Relaxed point defects in Ti5Ge4 (Pnma)

Each is one defect in a periodic cell, named by the atoms that it adds and removes. Nearby atoms may have rearranged, and its site needn't be the most stable one. Unless it was free, the lattice is the bulk crystal's, which may come from another functional.

One interstitial O atom (Ge32OTi40), relaxed in r2SCAN with the lattice free:
73
Lattice="-6.6598 0.0292 6.7577 0.0164 0.0027 13.5316 13.2742 12.7788 -6.7473" pbc="T T T"
Ti 8.8 9.558 -3.322
Ti 10.939 11.16 -2.223
Ti 7.624 7.985 -1.129
Ti 7.733 11.145 -1.105
Ge 9.69 9.527 -0.726
Ge 5.37 6.87 -0.243
Ge 12.029 12.258 -0.24
Ti 5.484 9.584 -0.003
Ge 7.88 9.551 1.032
Ti 3.224 7.519 1.243
Ti 9.868 11.569 1.175
Ti 6.462 11.498 2.146
Ti 6.532 7.605 2.206
Ti 2.306 4.786 2.27
Ge 4.492 9.578 2.372
Ge 0.291 3.176 2.619
Ge -2.054 0.489 3.128
Ge 4.603 5.868 3.155
Ge 8.533 12.224 3.449
Ti 8.821 9.569 3.451
Ge 2.011 6.899 3.641
Ge 6.338 9.625 4.182
Ge 2.091 3.19 4.413
Ti 4.323 7.986 4.517
Ti 0.081 1.205 4.592
Ti 0.071 5.177 4.59
Ti 10.819 11.173 4.655
Ti -3.246 1.199 5.565
Ti 3.4 5.196 5.567
Ti 7.596 7.963 5.647
Ti 7.839 11.251 5.7
Ge -1.254 3.199 5.753
O 9.685 12.121 5.987
Ge 9.693 9.338 6.063
Ge 5.342 6.89 6.544
Ge 12.272 12.235 6.541
Ti 1.129 3.215 6.792
Ti 5.505 9.599 6.77
Ge -5.371 0.533 7.003
Ge 1.252 5.902 7.024
Ge -3.071 3.237 7.508
Ge 7.897 9.599 7.799
Ti -1.13 1.619 7.936
Ti -1.022 4.794 7.903
Ti 9.905 11.633 7.912
Ti 3.213 7.592 7.997
Ti 6.542 11.574 8.936
Ti -4.309 1.624 9.03
Ti 2.305 4.791 9.034
Ti 6.548 7.618 8.954
Ge 4.521 9.61 9.152
Ge 0.294 3.185 9.392
Ge 4.618 5.851 9.896
Ge -2.064 0.472 9.958
Ti -2.196 3.211 10.12
Ge 2.016 6.897 10.406
Ge 8.684 12.278 10.388
Ge 6.315 9.624 10.937
Ge 2.109 3.175 11.165
Ti 4.356 7.948 11.247
Ti 0.097 1.205 11.378
Ti 0.083 5.186 11.355
Ti 3.419 5.176 12.323
Ti -3.286 1.242 12.415
Ge -1.243 3.211 12.505
Ti 1.135 3.188 13.548
Ge -5.614 0.62 13.846
Ge 1.277 5.883 13.782
Ge -3.043 3.244 14.288
Ti -1.05 1.607 14.629
Ti -0.992 4.795 14.654
Ti -4.313 1.616 15.768
Ti -2.177 3.193 16.882
